Relaxed structures from a DFT study of Zr on Si's site in Si3N4 (P63/m)

They can include metastable forms and reference structures, such as a clean host or a free molecule. Learned potentials proposed many of the starting structures, and made any amorphous part.

A periodic cell (N96Si71Zr, charge -1, net moment 1 μB), relaxed in r2SCAN:
168
Lattice="0 -13.173 0 11.4081 -6.5865 0 -3.8027 6.5865 11.6245" pbc="T T T"
N 4.955 -8.685 0.365
N 8.617 -15.324 0.749
Si 5.394 -14.732 0.726
Si 10.034 -14.327 0.733
N 5.287 -13.012 0.704
N 1.362 -11.228 0.725
N 8.957 -11.217 0.738
Si -0.206 -10.495 0.722
Si 7.386 -10.467 0.724
N -0.007 -8.784 0.703
N 7.664 -8.77 0.722
Si 1.593 -8.103 0.725
Si 9.235 -8.092 0.724
Si 6.28 -7.727 0.704
N 1.39 -6.375 0.705
N 9.037 -6.37 0.727
N 5.186 -4.61 0.717
Si 3.591 -3.933 0.723
N 1.025 -2.232 0.7
N 3.797 -2.214 0.728
Si 2.403 -1.193 0.716
N 10.392 -17.568 2.178
Si 7.82 -15.84 2.194
N 6.219 -15.177 2.189
N 2.277 -13.47 2.172
N 10.009 -13.382 2.188
Si 5.198 -12.126 2.184
Si 2.168 -11.744 2.177
Si 9.809 -11.662 2.182
N 3.769 -11.277 2.184
N 6.495 -10.918 2.18
Zr 4.32 -9.308 2.178
N 2.368 -8.487 2.178
N 10.076 -8.538 2.171
N 6.202 -6.763 2.177
Si 1.376 -5.454 2.178
Si 8.997 -5.419 2.177
Si 6.021 -5.048 2.18
N -0.007 -4.407 2.173
N 2.788 -4.438 2.179
N 7.618 -4.379 2.184
Si 0.223 -2.699 2.164
N 8.617 -15.325 3.642
Si 10.034 -14.328 3.642
N 1.362 -11.229 3.63
N 8.956 -11.219 3.625
Si -0.206 -10.495 3.635
Si 7.384 -10.467 3.637
N 7.662 -8.77 3.626
Si 1.594 -8.103 3.63
Si 9.232 -8.092 3.618
Si 6.278 -7.727 3.65
N 1.389 -6.375 3.65
N 9.036 -6.37 3.625
N 5.187 -4.608 3.642
Si 3.592 -3.933 3.636
N 1.026 -2.232 3.626
N 3.799 -2.215 3.636
Si 2.404 -1.193 3.629
Si 5.397 -14.732 3.652
N 5.289 -13.013 3.664
N -0.006 -8.784 3.659
N 4.954 -8.687 3.992
Si 5.196 -12.02 5.09
Si 2.218 -11.656 5.074
N 3.81 -10.975 5.111
N 6.597 -11.002 5.09
N 2.407 -8.566 5.116
N -1.414 -6.791 5.094
N 6.299 -6.74 5.119
Si 1.369 -5.434 5.094
Si 8.989 -5.425 5.081
Si -1.61 -5.071 5.085
Si 6.038 -5.048 5.097
N -0.019 -4.4 5.088
N 2.782 -4.423 5.092
N 7.625 -4.367 5.083
Si 0.204 -2.691 5.065
Si 7.824 -2.661 5.094
N -1.363 -1.962 5.075
N 6.226 -2 5.107
N 2.4 -0.213 5.064
N -1.018 2.182 5.087
Si 4.007 -9.244 5.223
N 8.621 -15.332 6.545
N 5.217 -12.968 6.546
N 1.377 -11.205 6.53
N 8.973 -11.201 6.541
Si -0.207 -10.499 6.537
Si 7.39 -10.491 6.541
N 7.596 -8.777 6.528
Si 9.185 -8.101 6.517
Si -1.381 -7.736 6.547
Si 6.221 -7.722 6.545
N 9.026 -6.375 6.53
N 5.182 -4.607 6.546
Si 3.593 -3.915 6.54
N 1.023 -2.177 6.492
N 3.8 -2.198 6.538
Si 5.391 -1.522 6.548
Si 2.423 -1.153 6.522
N -0.01 -8.781 6.559
Si 1.58 -8.105 6.556
N 1.398 -6.38 6.551
N 4.812 -8.732 6.658
Si 0.198 -2.665 7.923
Si 5.185 -12.013 7.996
N 3.803 -10.97 8.017
N 6.587 -10.995 7.993
N 2.409 -8.562 8.015
N -1.41 -6.786 7.999
N 6.209 -6.778 8.01
Si 1.377 -5.428 7.998
Si -1.594 -5.061 7.992
Si 6.017 -5.061 7.998
N -0.004 -4.385 7.976
N 2.785 -4.415 7.992
N 7.609 -4.384 7.983
Si 7.814 -2.67 7.989
N -1.393 -1.976 7.961
N 6.228 -1.97 7.998
N 2.408 -0.197 7.965
Si -2.42 1.157 7.981
Si 2.214 1.522 7.985
N -1.016 2.175 7.989
Si 4.001 -9.249 8.062
N 1.011 -2.147 9.325
Si 7.395 -10.497 9.445
N 7.595 -8.781 9.428
Si -1.384 -7.74 9.448
N 1.407 -6.381 9.449
N -2.428 -4.618 9.447
N 5.176 -4.61 9.448
Si 3.591 -3.906 9.444
N 3.801 -2.192 9.44
Si -2.223 -1.519 9.422
Si 5.391 -1.514 9.448
Si 2.423 -1.138 9.432
N -2.4 0.206 9.428
N 5.226 0.211 9.445
N 1.376 1.975 9.437
Si -0.21 2.671 9.443
N -2.781 4.407 9.437
N -0.009 -8.783 9.456
N 4.817 -8.74 9.491
Si 1.58 -8.108 9.459
Si 6.224 -7.732 9.454
Si 0.204 -2.656 10.76
Si 5.185 -12.012 10.897
N 3.821 -10.954 10.912
N 6.587 -10.992 10.894
Si 4.017 -9.247 10.928
N 2.418 -8.588 10.899
N -1.409 -6.8 10.905
N 6.196 -6.788 10.908
Si 1.393 -5.432 10.903
Si -1.587 -5.068 10.903
Si 5.998 -5.07 10.904
N 0.006 -4.387 10.878
N 2.796 -4.415 10.895
N 7.59 -4.399 10.88
Si 7.813 -2.692 10.879
N -1.396 -1.979 10.863
N 6.248 -1.96 10.889
N 2.5 -0.155 10.858
Si -2.432 1.151 10.885
Si 2.235 1.537 10.886
N -1.022 2.164 10.89
